Relaxed structures: R-3m RbHoSe2(10-14) on P3121 AlPO4(10-10)

3 cells of RbHoSe2(10-14) on 2 of AlPO4(10-10), with [12-3-1] along [1-210]; the film is strained by −3.5% and −4.8% in the plane and +1.2% along its normal. The learned potential PET-MAD placed the film on the substrate, for up to three pairs of terminations. DFT then relaxed up to 6 Å on each side of the interface, with the rest of the substrate held and the rest of the film rigid, and the same atoms of each slab alone.

The interface (30 Al, 18 Ho, 120 O, 30 P, 18 Rb and 36 Se atoms), relaxed in r2SCAN+rVV10:
252
Lattice="-9.7838 0 0 -4.8919 -10.8831 0 0 0 56" pbc="T T F"
O -10.176 -8.422 6.878
O -5.284 -8.422 6.878
O -12.224 -9.563 7.915
O -7.332 -9.563 7.915
P -10.748 -9.072 8.043
P -5.856 -9.072 8.043
O -10.012 -10.379 8.549
O -5.12 -10.379 8.549
Al -13.246 -10.636 8.718
Al -8.354 -10.636 8.718
O -10.733 -8.172 9.347
O -5.841 -8.172 9.347
O -6.077 -2.436 9.252
O -1.185 -2.436 9.252
O -7.878 -0.761 9.978
O -2.986 -0.761 9.978
P -6.938 -1.979 10.338
P -2.046 -1.979 10.338
Al -11.24 -8.152 10.942
Al -6.348 -8.152 10.942
O -7.905 -3.033 10.924
O -3.013 -3.033 10.924
O -12.901 -8.756 11.114
O -8.009 -8.756 11.114
O -6.146 -1.396 11.582
O -1.255 -1.396 11.582
O -11.047 -6.673 11.766
O -6.155 -6.673 11.766
O -10.236 -9.496 12.062
O -5.344 -9.496 12.062
O -10.211 -4.355 12.168
O -5.319 -4.355 12.168
Al -8.631 -3.626 12.345
Al -3.739 -3.626 12.345
P -13.592 -9.172 12.414
P -8.7 -9.172 12.414
P -11.093 -5.462 12.715
P -6.201 -5.462 12.715
Al -6.325 -0.159 12.72
Al -1.433 -0.159 12.72
O -7.632 -4.98 12.903
O -2.74 -4.98 12.903
O -12.861 -10.389 12.971
O -7.969 -10.389 12.971
O -8.68 -8.022 13.4
O -3.788 -8.022 13.4
O -8.706 -2.341 13.561
O -3.814 -2.341 13.561
O -10.574 -5.953 14.071
O -5.682 -5.953 14.071
O -5.588 -0.669 14.207
O -0.696 -0.669 14.207
Al -9.595 -7.255 14.689
Al -4.703 -7.255 14.689
P -9.592 -1.814 14.689
P -4.7 -1.814 14.689
O -10.48 -2.959 15.17
O -5.588 -2.959 15.17
O -10.574 -8.558 15.306
O -5.682 -8.558 15.306
O -8.701 -1.303 15.814
O -3.809 -1.303 15.814
O -8.63 -6.586 15.964
O -3.738 -6.586 15.964
O -12.523 -9.581 16.431
O -7.631 -9.581 16.431
O -7.796 -4.297 16.445
O -2.904 -4.297 16.445
P -11.103 -9.069 16.641
P -6.211 -9.069 16.641
Al -11.101 -3.628 16.644
Al -6.209 -3.628 16.644
P -8.657 -5.442 16.973
P -3.765 -5.442 16.973
Al -8.655 0 16.97
Al -3.763 0 16.97
O -10.242 -10.214 17.169
O -5.35 -10.214 17.169
O -10.077 -4.93 17.183
O -5.185 -4.93 17.183
O -11.076 -7.925 17.65
O -6.184 -7.925 17.65
O -6.255 -2.325 17.8
O -1.363 -2.325 17.8
O -8.128 -5.953 18.308
O -3.236 -5.953 18.308
O -8.034 -0.669 18.444
O -3.142 -0.669 18.444
Al -12.041 -7.255 18.925
Al -7.149 -7.255 18.925
P -7.146 -1.814 18.925
P -2.255 -1.814 18.925
O -8.034 -2.959 19.407
O -3.142 -2.959 19.407
O -13.02 -8.558 19.543
O -8.128 -8.558 19.543
O -6.255 -1.303 20.05
O -1.363 -1.303 20.05
O -11.076 -6.586 20.2
O -6.184 -6.586 20.2
O -10.077 -9.581 20.668
O -5.185 -9.581 20.668
O -10.242 -4.297 20.682
O -5.35 -4.297 20.682
P -13.549 -9.069 20.878
P -8.657 -9.069 20.878
Al -8.655 -3.628 20.88
Al -3.763 -3.628 20.88
P -11.103 -5.442 21.209
P -6.211 -5.442 21.209
Al -6.209 0 21.207
Al -1.317 0 21.207
O -12.688 -10.214 21.405
O -7.796 -10.214 21.405
O -7.631 -4.93 21.419
O -2.739 -4.93 21.419
O -8.63 -7.925 21.887
O -3.738 -7.925 21.887
O -8.701 -2.325 22.037
O -3.809 -2.325 22.037
O -10.574 -5.953 22.544
O -5.682 -5.953 22.544
O -5.588 -0.669 22.68
O -0.696 -0.669 22.68
Al -9.595 -7.255 23.162
Al -4.703 -7.255 23.162
P -9.592 -1.814 23.162
P -4.7 -1.814 23.162
O -10.48 -2.959 23.643
O -5.588 -2.959 23.643
O -10.574 -8.558 23.779
O -5.682 -8.558 23.779
O -8.472 -6.663 24.336
O -8.684 -1.314 24.284
O -3.816 -1.331 24.315
O -3.695 -6.597 24.409
O -7.72 -4.27 24.428
O -7.604 -9.616 24.867
O -12.475 -9.649 25.013
O -2.97 -4.274 24.965
P -6.185 -9.128 25.094
P -8.55 -5.352 25.114
Al -11.116 -3.588 25.144
Al -6.281 -3.571 25.122
P -11.064 -9.08 25.161
O -9.994 -4.933 25.213
P -3.698 -5.503 25.459
Al -8.618 -0.1 25.546
Al -3.695 -0.032 25.489
O -5.312 -10.252 25.623
O -10.159 -10.203 25.662
O -5.252 -5.12 25.71
O -6.156 -7.981 26.105
O -11.057 -7.956 26.212
O -1.477 -2.474 26.447
O -7.835 -5.623 26.465
O -6.584 -2.666 26.532
Al -6.281 -6.386 26.667
O -3.196 -6.047 26.776
O -8.214 -0.873 27.023
O -2.957 -0.539 26.964
Al -11.421 -6.707 27.393
O -10.258 -5.516 27.576
P -2.35 -1.836 27.571
P -7.49 -2.076 27.7
O -3.576 -2.767 27.815
O -8.588 -3.154 27.989
O -5.906 -6.591 28.321
Al -9.199 -4.674 28.589
O -1.605 -1.587 28.836
O -5.668 -4.209 28.899
O -6.715 -1.674 28.895
O -11.694 -7.01 29.173
Al -4.14 -3.462 29.303
P -6.283 -5.522 29.369
O -7.816 -5.435 29.406
O -2.999 -4.807 29.518
P -11.679 -5.714 30.01
O -10.322 -4.966 30.07
Rb -7.099 -10.521 30.62
O -5.75 -5.956 30.704
Se -4.106 -2.666 31.563
Rb -8.655 -6.957 31.723
Rb -10.557 -3.094 32.047
Se -10.389 -9.834 32.097
Se -12.048 -6.17 32.162
Ho -6.501 -1.474 32.516
Ho -5.061 -5.285 32.612
Ho -12.865 -8.877 32.809
Se -9.053 -0.461 32.823
Se -7.506 -4.078 32.916
Se -5.706 -7.987 32.992
Rb -2.988 -2.17 35.216
Se -6.159 -1.446 35.304
Rb -9.443 -9.493 35.375
Se -4.527 -5.069 35.383
Se -12.637 -8.708 35.505
Rb -11.142 -5.851 35.663
Ho -7.152 -4.054 35.729
Ho -5.52 -7.709 35.761
Ho -8.778 -0.457 35.754
Se -6.42 -10.315 36.025
Se -8.067 -6.657 35.984
Se -9.73 -3.026 35.971
Se -5.341 -7.618 38.586
Se -6.971 -3.99 38.586
Se -8.602 -0.363 38.586
Ho -6.305 -10.235 38.832
Rb -12.013 -8.425 38.833
Ho -7.936 -6.607 38.832
Rb -3.86 -4.797 38.833
Ho -9.566 -2.98 38.832
Rb -5.49 -1.169 38.833
Se -8.903 -9.23 39.08
Se -10.533 -5.602 39.08
Se -2.38 -1.974 39.08
Se -6.186 -10.171 41.709
Se -7.816 -6.543 41.709
Se -9.447 -2.915 41.709
Ho -8.781 -9.16 41.955
Rb -4.705 -7.349 41.956
Ho -10.411 -5.532 41.955
Rb -6.335 -3.722 41.956
Ho -2.258 -1.905 41.955
Rb -7.966 -0.094 41.956
Se -11.378 -8.155 42.203
Se -3.225 -4.527 42.203
Se -4.856 -0.899 42.203
Se -8.682 -9.121 44.869
Se -10.312 -5.494 44.869
Se -2.159 -1.866 44.869
Ho -11.243 -8.088 45.101
Ho -3.09 -4.46 45.101
Ho -4.721 -0.832 45.101
Se -12.258 -10.719 45.239
Rb -5.618 -9.935 45.222
Se -4.105 -7.091 45.239
Rb -7.249 -6.307 45.222
Se -5.736 -3.463 45.239
Rb -8.879 -2.68 45.222
Ho -12.23 -10.706 48.008
Se -11.221 -8.076 48.011
Ho -4.077 -7.078 48.008
Se -3.068 -4.449 48.011
Ho -5.707 -3.451 48.008
Se -4.699 -0.821 48.011
Se -4.916 -9.631 48.615
Se -6.546 -6.004 48.615
Se -8.177 -2.376 48.615
Rb -8.116 -8.872 48.773
Rb -9.747 -5.244 48.773
Rb -1.594 -1.617 48.773

The strained slab of R-3m RbHoSe2(10-14) alone (18 Ho, 18 Rb and 36 Se atoms), relaxed in r2SCAN+rVV10:
72
Lattice="-9.7838 0 0 -4.8919 -10.8831 0 0 0 30.24" pbc="T T F"
Rb -7.168 -10.722 6.75
Rb -8.803 -7.094 6.833
Rb -10.434 -3.464 6.846
Se -10.384 -9.969 6.962
Se -12.016 -6.34 6.968
Se -3.863 -2.712 6.969
Ho -12.836 -8.887 7.582
Se -5.682 -7.887 7.568
Ho -4.686 -5.261 7.582
Se -7.312 -4.255 7.569
Ho -6.316 -1.631 7.582
Se -8.945 -0.626 7.569
Se -12.812 -8.873 10.315
Se -4.662 -5.247 10.315
Se -6.292 -1.619 10.315
Rb -9.655 -9.657 10.352
Rb -11.292 -6.02 10.361
Rb -3.136 -2.394 10.354
Ho -5.661 -7.873 10.464
Ho -7.292 -4.245 10.464
Ho -8.922 -0.615 10.464
Se -6.58 -10.462 10.698
Se -8.213 -6.835 10.694
Se -9.843 -3.205 10.694
Se -5.512 -7.799 13.341
Se -7.142 -4.171 13.341
Se -8.773 -0.543 13.341
Ho -6.476 -10.416 13.587
Rb -12.184 -8.605 13.588
Ho -8.107 -6.788 13.587
Rb -4.031 -4.978 13.588
Ho -9.737 -3.16 13.587
Rb -5.661 -1.35 13.588
Se -9.074 -9.41 13.835
Se -10.704 -5.783 13.835
Se -2.551 -2.155 13.835
Se -6.357 -10.351 16.464
Se -7.987 -6.724 16.464
Se -9.618 -3.096 16.464
Ho -8.952 -9.341 16.711
Rb -4.876 -7.53 16.712
Ho -10.582 -5.713 16.711
Rb -6.506 -3.902 16.712
Ho -2.429 -2.085 16.711
Rb -8.137 -0.275 16.712
Se -11.549 -8.335 16.959
Se -3.396 -4.708 16.959
Se -5.027 -1.08 16.959
Se -8.853 -9.302 19.625
Se -10.483 -5.674 19.625
Se -2.33 -2.046 19.625
Ho -11.415 -8.268 19.857
Ho -3.261 -4.641 19.857
Ho -4.892 -1.013 19.857
Rb -5.789 -10.116 19.977
Se -4.276 -7.272 19.995
Rb -7.42 -6.488 19.977
Se -5.907 -3.644 19.995
Rb -9.05 -2.86 19.977
Se -7.537 -0.016 19.995
Se -11.392 -8.257 22.766
Ho -4.248 -7.259 22.763
Se -3.239 -4.629 22.766
Ho -5.878 -3.631 22.763
Se -4.87 -1.002 22.766
Ho -7.509 -0.003 22.763
Se -5.087 -9.812 23.37
Se -6.717 -6.184 23.37
Se -8.348 -2.557 23.37
Rb -8.287 -9.053 23.529
Rb -9.918 -5.425 23.529
Rb -1.765 -1.797 23.529
